Relaxed structures: amorphous Zn65Zr25In10 oxide

A learned potential made each cell by melting and quenching, and DFT then relaxed it at 0 K.

A cell of the glass, with its volume free (In4O56Zn28Zr11), relaxed in r2SCAN+rVV10:
99
Lattice="10.7658 0 0 0 10.7658 0 0 0 10.7658" pbc="T T T"
O 0.949 7.865 0.157
O 1.412 5.036 0.318
Zn 10.506 6.223 0.53
O 10.464 0.093 0.568
O 6.591 6.997 0.705
O 9.103 8.104 1.002
Zn 3.227 9.736 1.037
O 6.798 3.926 1.147
O 7.824 0.274 1.314
Zr 0.894 1.574 1.351
Zr 4.806 3.633 1.408
O 3.885 5.392 1.488
Zr 4.684 7.288 1.462
O 5.195 9.396 1.479
O 5.081 1.5 1.846
O 2.727 2.883 2.018
O 2.161 0.186 2.237
Zn 7.795 7.407 2.194
Zn 1.107 7.72 2.15
In 9.379 9.909 2.229
O 0.066 3.157 2.251
O 2.917 8.234 2.292
Zr 1.724 4.623 2.409
O 0.049 6.001 2.497
Zr 6.282 10.663 2.557
Zn 7.288 4.469 2.909
Zn 3.521 1.297 3.088
O 10.496 0.778 3.344
O 7.574 9.112 3.277
O 0.073 8.859 3.351
O 5.447 4.025 3.546
O 2.577 5.811 3.694
O 7.885 6.204 3.686
O 5.098 7.151 3.675
Zn 1.255 10.339 3.929
Zn 9.704 5.635 4.062
Zn 3.557 8.395 4.132
O 8.695 3.742 4.186
O 4.488 10.129 4.205
O 6.726 1.027 4.307
Zr 10.341 2.548 4.279
Zn 4.408 5.444 4.413
Zn 6.775 7.605 4.535
O 1.158 3.704 4.568
Zn 5.497 2.467 4.69
O 3.614 1.999 4.864
Zn 10.698 8.047 5.057
O 2.05 7.915 5.373
Zn 6.087 10.36 5.429
Zn 1.81 5.872 5.465
O 10.594 6.2 5.726
Zn 7.774 3.664 5.845
O 1.765 10.574 5.784
Zn 3.61 0.34 5.873
Zn 2.453 3.124 5.958
O 3.418 4.869 6.072
O 6.784 8.705 6.076
O 10.318 2.063 6.289
O 6.072 3.116 6.512
O 10.226 9.221 6.495
O 5.661 6.036 6.744
Zn 10.741 0.308 6.83
O 5.088 0.169 7.066
O 8.818 4.477 7.19
Zr 1.837 8.827 7.184
Zn 5.436 7.87 7.279
In 8.32 9.239 7.421
O 8.306 0.549 7.726
Zn 7.297 5.649 7.729
O 3.704 8.615 7.693
In 6.456 1.482 7.77
O 3.002 2.696 7.848
Zr 4.637 4.512 7.758
Zr 10.227 5.942 7.884
O 8.486 7.167 7.875
Zn 9.872 2.909 8.023
O 1.016 7.243 8.181
O 0.571 4.289 8.318
O 1.102 10.385 8.446
Zn 2.462 0.982 8.865
O 6.328 4.515 8.944
O 3.293 5.416 8.898
O 6.465 8.556 8.938
Zn 4.697 9.223 9.392
O 9.052 9.368 9.476
Zr 2.131 3.847 9.608
O 9.132 2.583 9.741
O 6.564 1.532 9.807
Zn 2.309 6.911 9.818
O 9.312 5.984 9.852
Zn 0.218 9.405 10.036
In 8.544 0.618 10.1
Zr 8.004 7.624 10.059
O 3.626 10.703 10.086
Zn 7.488 3.527 10.159
O 1.46 2.024 10.26
O 4.106 3.159 10.322
O 3.828 7.855 10.511
Zn 4.845 1.301 10.601

A cell of the glass, with its volume free (In4O56Zn28Zr11), relaxed in r2SCAN+rVV10:
99
Lattice="10.6878 0 0 0 10.6878 0 0 0 10.6878" pbc="T T T"
Zr 0.19 0.875 0.063
O 7.759 0.928 0.063
Zr 4.969 5.509 0.188
Zn 2.884 7.743 0.152
Zn 5.91 0.797 0.534
Zn 0.51 6.584 0.544
Zr 2.357 3.626 0.555
O 6.979 4.983 0.585
Zr 8.341 9.227 0.598
O 9.916 2.598 0.845
O 4.409 3.655 0.762
O 2.998 5.819 0.816
O 9.453 7.431 0.804
O 6.291 9.476 0.826
Zn 3.28 0.298 0.88
O 1.812 1.594 1.07
O 0.588 4.892 1.429
O 3.352 9.091 1.412
O 10.062 10.315 1.389
Zn 8.211 1.85 1.682
O 5.494 6.601 1.883
O 4.835 1.085 2.028
Zn 5.253 8.487 2.175
Zn 9.815 4.019 2.287
O 1.044 7.545 2.438
Zn 2.067 5.574 2.642
O 8.152 8.644 2.589
Zn 4.281 2.841 2.715
O 2.41 3.576 2.695
Zr 6.9 5.218 2.722
O 8.871 5.698 2.89
O 8.027 3.272 2.963
Zr 9.793 7.435 3.013
Zn 10.247 0.256 3.212
In 2.426 8.925 3.284
O 8.446 0.718 3.459
O 5.437 4.09 3.629
Zn 1.742 2.023 3.777
O 1.271 10.659 3.834
Zn 4.996 0.384 3.851
O 4.492 9.198 3.908
O 3.017 6.181 4.155
Zn 7.898 9.665 4.222
O 3.56 1.643 4.298
O 6.474 6.317 4.373
O 10.61 2.457 4.587
O 9.745 8.75 4.715
O 10.68 6.169 4.807
Zr 8.053 2.235 4.896
Zr 4.653 5.469 4.942
O 6.227 1.448 5.127
Zn 10.334 4.338 5.284
O 2.156 8.477 5.353
Zn 0.631 9.649 5.531
Zn 1.739 6.606 5.617
O 6.739 9.369 5.635
Zn 4.349 2.325 5.845
O 8.416 4.002 5.779
Zn 6.626 7.508 5.875
Zn 4.035 8.804 5.851
Zn 9.476 7.146 5.973
O 4.056 4.181 6.358
O 4.764 7.026 6.38
O 8.855 1.219 6.594
Zn 6.005 0.1 6.735
In 0.239 1.83 6.751
O 2.394 2.07 6.918
O 0.51 3.935 7.024
O 7.909 6.674 7.027
O 1.035 10.566 7.152
O 2.153 6.034 7.418
O 4.26 9.745 7.536
O 4.98 1.648 7.601
Zn 8.247 4.72 7.572
O 10.217 7.813 7.638
Zr 2.454 3.927 7.868
Zn 3.947 6.566 8.045
Zn 8.326 8.348 8.127
Zr 3.158 0.723 8.335
O 7.131 10.162 8.283
O 7.433 3.017 8.477
Zn 5.531 3.276 8.468
Zn 0.442 6.129 8.497
Zr 8.274 1.167 8.634
In 0.592 9.202 8.699
O 4.46 4.793 8.913
O 10.213 1.892 8.965
O 9.357 5.285 9.12
O 2.875 2.528 9.394
In 5.568 9.157 9.419
O 1.309 4.494 9.6
O 9.543 10.079 9.56
O 4.505 7.397 9.713
O 1.775 10.578 9.748
Zn 10.159 3.706 9.849
O 1.289 7.55 9.776
O 7.466 7.936 9.791
O 4.496 0.252 9.955
Zn 8.211 6.203 10.414

A cell of the glass, with its volume free (In4O56Zn28Zr11), relaxed in r2SCAN+rVV10:
99
Lattice="10.6696 0 0 0 10.6696 0 0 0 10.6696" pbc="T T T"
O 0.571 2.204 0.105
Zn 3.704 4.957 0.337
O 3.219 3.023 0.384
O 7.776 3.207 0.403
O 10.357 4.668 0.366
O 1.496 10.263 0.529
In 9.018 7.913 0.571
O 7.456 9.337 0.8
O 9.273 0.76 0.907
Zr 2.373 8.529 1.124
O 2.596 6.414 1.193
O 5.509 4.697 1.286
O 4.54 8.837 1.339
Zr 9.618 2.899 1.387
Zn 0.578 5.979 1.404
Zn 2.097 1.834 1.505
O 7.534 6.602 1.522
O 6.153 1.09 1.639
O 0.16 7.971 1.586
Zn 6.457 2.946 1.938
Zn 4.689 10.633 2.053
Zn 6.14 7.994 2.216
Zr 7.847 0.122 2.269
O 8.938 4.449 2.497
O 3.267 0.944 2.721
O 0.588 2.393 2.848
O 8.482 1.926 3.077
Zn 4.825 4.862 3.082
O 2.355 8.477 3.218
O 0.638 5.813 3.347
Zn 2.575 6.481 3.318
Zr 7.674 5.565 3.432
Zn 0.232 8.741 3.368
O 6.764 9.442 3.433
O 5.766 6.545 3.589
Zn 1.257 3.942 3.718
O 3.116 4.56 3.701
O 9.404 10.037 3.707
O 6.392 3.793 3.825
Zn 10.642 0.915 3.995
O 8.593 7.181 4.322
Zn 3.082 1.132 4.568
Zn 8.466 2.821 4.745
O 1.51 10.46 4.884
O 8.766 4.726 5.117
Zr 7.989 9.063 5.079
Zr 10.322 6.17 5.237
O 0.385 8.045 5.179
O 3.412 6.881 5.281
Zn 5.349 6.966 5.441
Zn 5.768 2.953 5.515
O 1.11 4.764 5.628
Zr 2.364 8.632 5.588
O 4.757 1.28 5.703
Zn 3.048 4.932 5.699
O 10.052 1.787 5.755
O 7.369 0.178 5.922
O 2.099 2.188 5.93
O 6.167 8.593 6.065
Zn 1.036 0.667 6.564
O 7.443 2.826 6.594
Zn 0.53 3.219 6.57
O 4.407 3.962 6.595
O 3.651 9.762 6.826
Zn 8.667 1.125 6.927
Zn 7.839 4.757 6.858
O 6.314 5.976 6.904
Zr 5.598 10.465 6.944
O 8.71 8.658 7.007
Zn 3.616 2.263 7.147
O 9.868 6.204 7.221
O 1.751 7.904 7.348
In 7.184 7.525 8.013
In 10.484 8.312 8.041
Zn 4.876 5.107 8.165
O 0.74 10.427 8.179
O 0.472 3.699 8.379
O 5.743 1.137 8.576
Zn 2.73 10.123 8.605
O 6.247 9.253 8.749
O 8.761 1.035 8.847
O 2.935 1.476 8.763
O 8.204 4.44 8.788
Zn 2.39 6.886 8.901
In 7.302 2.544 8.962
O 3.13 5.156 9.104
Zr 10.113 5.274 9.092
O 5.679 3.807 9.439
Zn 1.911 3.162 9.537
O 5.7 6.583 9.614
O 8.398 6.709 9.645
O 0.517 6.944 9.602
O 9.569 9.283 9.743
Zn 7.722 10.178 9.66
Zn 4.503 2.196 9.805
O 3.127 8.576 9.755
Zr 10.662 0.378 10.09
Zn 5.065 8.396 10.092
Zr 6.968 5.26 10.514

A cell of the glass, with its volume free (In6O57Zn28Zr10), relaxed in r2SCAN+rVV10:
101
Lattice="10.664 0 0 0 10.664 0 0 0 10.664" pbc="T T T"
Zr 10.301 1.982 0.25
In 2.802 2.005 0.336
O 1.313 0.521 0.351
In 4.743 5.005 0.72
O 2.736 8.702 0.68
Zr 4.879 9.338 0.733
Zn 7.114 7.18 0.8
Zn 2.326 6.852 1.075
O 0.711 5.697 1.159
Zn 9.984 7.197 1.249
O 9.5 0.299 1.369
O 9.22 3.436 1.471
O 3.996 3.184 1.558
O 5.884 0.405 1.701
O 1.091 2.729 1.718
O 8.306 8.568 1.652
Zn 7.775 1.108 1.927
Zn 1.9 10.04 1.897
O 6.307 5.872 2.087
O 6.811 2.709 2.289
O 3.624 6.031 2.276
O 4.868 8.605 2.548
O 3.333 0.606 2.646
Zr 0.045 4.314 2.565
Zr 4.98 1.982 2.909
O 0.037 7.881 3.047
Zr 9.455 9.577 3.043
Zr 7.253 4.375 3.281
O 9.062 5.41 3.256
Zn 1.567 1.619 3.381
O 0.699 10.471 3.364
Zn 3.347 4.538 3.485
Zr 5.146 6.898 3.598
O 8.476 0.569 3.828
O 5.247 3.857 3.889
Zn 4.338 9.981 3.972
O 1.051 5.405 4.088
O 10.659 2.83 4.229
O 2.758 2.919 4.327
Zn 1.992 7.162 4.387
O 6.737 6.037 4.674
O 3.686 6.188 4.818
In 9.86 6.684 4.75
O 2.865 8.978 4.819
O 5.126 1.039 4.874
O 5.472 8.486 4.976
O 8.736 8.579 4.955
O 7.818 3.425 5.055
Zr 9.129 1.881 5.2
Zn 1.148 9.63 5.207
Zn 1.277 3.836 5.369
Zn 4.178 2.671 5.704
Zn 7.108 7.897 5.699
O 0.699 7.69 5.883
O 10.566 0.133 6.012
Zn 6.175 0.451 6.407
O 9.064 5.654 6.429
Zn 4.026 8.546 6.373
Zr 7.094 5.095 6.511
Zn 3.826 5.507 6.599
O 8.063 0.709 6.672
Zn 9.165 9.603 6.671
O 5.094 4.102 6.807
O 2.747 1.833 6.95
O 1.98 4.713 6.909
O 10.049 2.589 7.031
Zn 1.362 6.648 7.343
O 6.502 6.897 7.341
O 3.301 7.167 7.549
O 5.154 9.735 7.451
In 0.825 1.061 7.667
Zn 9.887 4.42 7.803
O 7.596 3.76 7.876
Zn 2.546 3.453 8.209
In 3.915 0.61 8.281
O 6.105 1.486 8.299
O 8.57 8.752 8.293
O 2.088 10.144 8.256
Zr 8.274 1.934 8.429
Zn 6.537 8.547 8.446
Zn 5.603 3.435 8.668
O 0.204 5.903 8.681
O 9.955 0.708 9.114
Zn 9.518 7.212 9.08
Zn 4.044 6.968 9.228
O 3.9 2.697 9.296
O 9.435 3.381 9.536
O 1.264 2.929 9.695
Zn 1.405 9.506 9.923
Zn 1.137 4.885 10.068
O 6.634 9.556 10.141
O 6.264 4.37 10.213
O 3.035 5.613 10.188
Zn 6.053 0.962 10.306
In 8.785 9.804 10.324
O 4.138 0.292 10.357
O 7.92 1.418 10.388
O 10.486 8.488 10.387
Zn 8.153 4.412 10.602
O 8.619 6.326 10.625
O 5.267 7.406 10.589

A cell of the glass, with its volume free (In4O57Zn29Zr11), relaxed in r2SCAN+rVV10:
101
Lattice="10.7601 0 0 0 10.7601 0 0 0 10.7601" pbc="T T T"
Zn 4.131 3.509 0.327
O 5.922 6.323 0.275
O 2.448 8.089 0.271
In 6.679 8.254 0.408
O 1.07 10.599 0.395
In 7.351 1.127 0.483
O 7.857 3.336 0.806
O 9.45 1.135 0.979
O 0.756 3.222 0.98
O 7.788 9.86 1.044
Zn 3.963 9.092 1.143
Zn 1.861 1.501 1.168
Zn 1.204 5.181 1.253
O 8.355 6.946 1.297
O 3.427 0.207 1.378
In 7.211 5.219 1.55
Zn 9.779 2.961 1.73
O 10.313 9.179 1.717
Zn 1.462 9.16 1.765
O 3.758 2.971 2.223
O 5.514 8.682 2.324
Zn 4.656 1.235 2.453
O 6.645 1.234 2.554
Zn 9.679 0.098 2.66
Zn 9.278 7.919 2.761
O 9.01 4.39 2.948
O 2.088 5.347 2.88
Zn 7.004 10.058 3.013
O 6.29 4.337 3.189
O 2.582 8.704 3.308
O 1.491 1.735 3.617
O 9.333 1.816 3.588
Zr 7.522 2.732 3.719
Zr 2.51 3.589 3.673
O 10.635 6.922 3.74
Zn 1.801 6.982 3.873
O 4.265 0.087 4.046
O 8.877 9.635 3.968
Zr 4.526 8.681 4.149
Zn 2.324 0.139 4.393
O 8.021 6.847 4.445
Zr 9.665 5.432 4.568
O 4.763 6.758 4.61
In 6.427 5.614 4.847
Zn 10.722 2.242 4.885
O 6.28 9.592 4.861
O 0.527 4.111 4.965
O 6.5 1.855 5.187
O 3.497 4.005 5.341
Zn 7.793 8.528 5.363
O 8.039 4.16 5.476
Zn 9.94 10.137 5.605
O 1.151 9.907 5.742
O 2.177 6.634 5.768
Zr 5.141 0.49 5.966
O 3.102 0.989 6.116
Zn 3.891 5.81 6.173
O 4.03 9.043 6.272
O 10.281 1.167 6.436
Zn 2.136 8.389 6.536
Zn 6.485 3.319 6.589
Zn 1.072 5.202 6.567
O 9.98 5.962 6.729
O 8.953 8.949 6.826
Zn 3.297 2.889 6.897
O 5.752 5.272 6.868
O 5.025 2.192 7.326
Zr 1.463 0.55 7.369
Zn 8.9 4.576 7.527
O 6.078 10.341 7.537
O 1.626 2.491 7.766
Zn 10.126 7.708 7.812
Zn 9.282 1.61 8.091
O 7.721 2.954 8.099
O 2.012 5.011 8.195
O 1.294 7.927 8.295
Zr 4.793 8.987 8.31
Zn 7.817 9.539 8.323
O 4.131 6.986 8.583
O 3.096 10.347 8.591
O 6.609 7.975 8.797
O 0.202 10.632 8.779
O 10.152 3.275 8.946
Zn 5.92 2.488 8.979
Zr 6.015 5.898 8.966
O 8.1 5.541 9.181
O 8.344 0.394 9.358
Zr 1.35 3.56 9.557
O 5.279 4.206 9.641
Zr 2.338 6.556 9.586
O 9.409 8.405 9.589
Zn 1.717 9.45 9.658
Zn 8.533 3.713 9.867
Zn 3.911 0.581 10.198
O 2.753 2.229 10.2
O 5.033 9.455 10.297
O 0.376 5.815 10.38
Zn 9.397 6.637 10.38
O 5.49 1.651 10.617
Zr 9.869 10.181 10.573
O 2.75 4.931 10.701

A cell of the glass, with its volume free (In4O56Zn28Zr11), relaxed in r2SCAN+rVV10:
99
Lattice="10.732 0 0 0 10.732 0 0 0 10.732" pbc="T T T"
O 4.443 5.365 0.106
Zr 5.332 3.443 0.181
O 1.075 2.191 0.286
O 6.637 9.732 0.265
Zn 2.702 0.992 0.623
Zr 2.773 6.518 0.619
Zn 9.95 5.854 0.798
Zn 6.234 6.134 0.795
Zn 4.8 9.553 0.793
Zn 7.487 0.756 0.981
O 7.127 4.366 1.089
O 9.407 1.485 1.202
O 1.373 10.285 1.249
Zn 7.551 8.56 1.456
O 9.17 7.386 1.625
In 10.295 9.2 1.702
O 1.246 7.557 1.751
O 3.879 8.094 1.787
O 3.905 0.122 2.071
Zr 0.128 2.73 2.189
O 10.639 4.706 2.163
O 4.857 3.134 2.303
O 2.621 5.344 2.266
O 6.603 7.146 2.356
O 7.005 1.608 2.72
Zr 2.456 9.397 2.699
O 8.432 9.78 2.787
Zn 6.791 3.56 2.866
Zn 5.151 1.167 3.084
O 1.894 2.482 3.069
Zn 8.353 6.506 3.283
Zn 4.949 7.374 3.282
Zr 1.081 6.216 3.405
Zn 8.517 0.865 3.636
O 0.421 9.6 3.612
In 3.475 4.022 3.659
O 9.8 2.317 3.874
O 7.659 4.83 4.002
O 4.762 5.644 4.185
O 2.141 7.821 4.281
O 10.089 6.395 4.364
Zn 8.018 9.115 4.618
O 2.83 10.335 4.586
Zn 2.082 1.442 4.672
Zn 8.795 3.649 4.899
O 5.274 0.643 4.973
O 2.098 5.305 4.978
O 4.903 8.26 5.015
O 7.653 7.369 5.121
Zr 1.1 9.311 5.445
O 8.29 0.066 5.465
O 3.189 2.852 5.503
Zr 6.199 5.75 5.64
Zn 3.39 6.875 5.674
O 6.118 3.791 5.82
O 0.806 0.62 5.997
Zn 4.976 2.289 6.029
Zr 4.462 9.901 6.018
In 9.37 6.703 6.307
Zn 9.72 1.134 6.362
Zn 1.859 4.199 6.464
O 8.981 2.91 6.62
O 10.337 8.594 6.576
O 2.675 8.662 6.828
O 4.679 6.137 7.02
Zn 7.317 0.291 7.14
O 7.826 5.473 7.06
O 0.136 5.465 7.214
Zn 7.164 3.465 7.527
O 3.429 0.316 7.556
Zn 1.782 1.289 7.612
O 6.131 1.766 7.568
O 5.818 9.795 7.73
Zn 10.132 3.802 7.937
O 1.386 3.124 7.968
O 9.125 0.321 8.164
O 8.313 8.031 8.336
Zr 9.855 9.185 8.596
Zr 2.494 9.227 8.814
Zn 7.711 6.145 8.883
Zn 4.725 6.343 8.901
O 0.953 10.723 8.93
In 4.938 0.909 9.017
Zn 0.424 6.212 8.958
O 0.768 8.099 9.178
Zn 6.678 8.837 9.18
O 6.505 4.192 9.261
O 9.446 2.774 9.424
O 3.394 7.637 9.664
Zn 2.01 3.51 9.834
O 9.364 5.535 9.776
O 6.291 7.061 9.833
Zr 10.249 1.092 10.101
O 3.674 2.495 10.092
O 3.69 10.347 10.119
O 1.555 5.331 10.243
Zn 8.213 3.868 10.308
O 6.229 1.667 10.552
O 9.535 9.871 10.551
